Relaxed crystal structures

Li2MgH4 (Imma), relaxed in r2SCAN:
{"group": "Imma", "cell": {"a": 5.718, "b": 5.881, "c": 8.135}, "sites": [["Mg", "4a", 0, 0, 0], ["Li", "4d", 0.25, 0.25, 0.75], ["Li", "4e", 0, 0.25, 0.3657], ["H", "8h", 0, -0.0183, 0.2354], ["H", "8i", 0.2717, 0.25, 0.5047]]}

Na2MgH4 (Pbam), relaxed in r2SCAN:
{"group": "Pbam", "cell": {"a": 5.572, "b": 9.6, "c": 3.144}, "sites": [["Mg", "2a", 0, 0, 0], ["Na", "4h", 0.0673, 0.3182, 0.5], ["H", "4h", 0.2192, 0.0478, 0.5], ["H", "4g", 0.3675, 0.3155, 0]]}

Li2MnH4 (Fd-3m), relaxed in r2SCAN:
{"group": "Fd-3m", "origin": 2, "cell": {"a": 7.884}, "sites": [["Mn", "8a", 0.125, 0.125, 0.125], ["Li", "16d", 0.5, 0.5, 0.5], ["H", "32e", 0.2545, 0.2545, 0.2545]]}

Li2CrH4 (I4/mmm), relaxed in r2SCAN:
{"group": "I4/mmm", "cell": {"a": 5.053, "c": 5.366}, "sites": [["Li", "4d", 0, 0.5, 0.25], ["Cr", "2a", 0, 0, 0], ["H", "8h", 0.2423, 0.2423, 0]]}

Li2CrH4 (Imma), relaxed in r2SCAN:
{"group": "Imma", "cell": {"a": 5.491, "b": 5.658, "c": 7.945}, "sites": [["Li", "4c", 0.25, 0.25, 0.25], ["Li", "4e", 0, 0.25, 0.6497], ["Cr", "4a", 0, 0, 0], ["H", "8h", 0, 0.0165, 0.2189], ["H", "8i", 0.2131, 0.25, 0.9998]]}
